Relaxed structures: PbZr0.25Ge0.75O3/SrTiO3 on AgNbO3(001)

Each layer is strained to the substrate's lattice, and an alloy is one ordered cell. In a superlattice, the layers' middles were held while the interfaces relaxed.

A superlattice of the two layers (Ge8O72Pb11Sr13Ti13Zr3), relaxed in r2SCAN:
120
Lattice="5.555 0 0 0 5.555 0 -0.0228 -0.0016 46.8328" pbc="T T T"
Zr 0.003 0.024 0.041
O 3.895 1.193 0.05
O 4.37 3.864 0.056
Pb 2.788 0.169 2.097
O 2.74 2.704 2.088
Pb 5.453 2.856 2.107
O 0.06 5.482 2.125
Ge 0.007 0.025 3.948
O 4.183 1.317 3.894
Ge 2.721 2.848 3.947
O 4.177 4.09 3.906
O 1.426 1.331 3.997
O 1.353 4.117 4.008
Pb 2.754 0.145 5.812
O 2.867 2.69 5.812
Pb 5.467 2.843 5.809
O 5.51 5.512 5.771
Zr 5.547 -0.001 7.837
O 1.457 1.462 7.799
Ge 2.769 2.777 7.837
O 1.455 4.09 7.81
O 4.084 1.464 7.864
O 4.082 4.092 7.875
O 0.032 0.007 9.923
Pb 2.782 0.009 9.891
Pb 0.031 2.779 9.89
O 2.686 2.761 9.878
O 4.152 1.384 11.723
O 4.157 4.164 11.709
Ge 5.543 -0.001 11.756
O 1.373 1.389 11.803
Ge 2.765 2.777 11.756
O 1.378 4.169 11.789
O 2.844 2.792 13.634
Pb 5.499 2.774 13.622
Pb 2.748 5.544 13.621
O 5.498 5.546 13.589
O 1.439 1.47 15.644
Ge 2.768 2.779 15.648
O 4.061 1.455 15.703
O 1.437 4.08 15.657
O 4.066 4.093 15.706
Zr 5.539 5.553 15.696
O 5.533 -0.001 17.788
Pb 2.838 0.054 17.77
O 2.63 2.74 17.752
Pb 0.146 2.793 17.755
Ge -0.005 0.001 19.647
O 4.086 1.358 19.6
Ge 2.834 2.791 19.608
O 4.093 4.194 19.593
O 1.324 1.37 19.691
O 1.322 4.154 19.676
Sr 2.795 0.005 21.524
Pb 0.133 2.78 21.481
O 2.741 2.781 21.473
O 5.446 5.54 21.494
O 1.336 1.376 23.435
O 1.336 4.17 23.442
Ti 0.047 0.001 23.473
Ti 2.841 2.779 23.479
O 4.088 1.37 23.55
O 4.089 4.177 23.559
O 0.066 0 25.417
Sr 2.759 0.001 25.426
Sr -0.005 2.779 25.406
O 2.656 2.77 25.415
O 4.169 1.389 27.297
O 4.162 4.164 27.294
Ti 5.488 0.005 27.37
O 1.391 1.381 27.448
Ti 2.719 2.781 27.374
O 1.385 4.158 27.445
Sr 2.739 0.001 29.325
O 2.882 2.776 29.322
Sr 5.522 2.778 29.319
O 5.42 5.551 29.322
O 1.362 1.391 31.184
O 1.37 4.168 31.184
Ti 5.532 -0.002 31.276
Ti 2.755 2.776 31.276
O 4.14 1.384 31.368
O 4.147 4.161 31.368
O 0.108 -0.001 33.22
O 2.624 2.776 33.22
Sr 5.532 2.775 33.22
Sr 2.755 5.552 33.22
O 4.14 1.384 35.073
O 4.147 4.161 35.073
Ti 5.532 -0.002 35.165
Ti 2.755 2.776 35.165
O 1.362 1.391 35.257
O 1.37 4.168 35.257
Sr 2.754 0 37.11
O 2.885 2.775 37.11
Sr 5.533 2.777 37.11
O 5.401 5.553 37.11
O 1.393 1.343 38.942
O 1.342 4.12 38.944
Ti 5.534 0.07 39.038
Ti 2.752 2.847 39.043
O 4.177 1.4 39.135
O 4.113 4.177 39.136
Sr 2.756 0.07 40.966
O 2.616 2.75 40.973
Sr 5.534 2.848 40.966
O 0.122 5.531 40.966
O 4.181 1.409 42.803
O 4.11 4.183 42.792
Ti -0.019 0.092 42.893
Ti 2.757 2.871 42.909
O 1.393 1.351 42.998
O 1.349 4.125 42.992
Sr 2.76 0.07 44.81
Sr -0.019 2.83 44.809
O 5.39 5.525 44.809
O 2.901 2.77 44.857
O 1.233 1.614 46.702
O 1.624 4.308 46.704
Ti 2.757 2.815 46.803
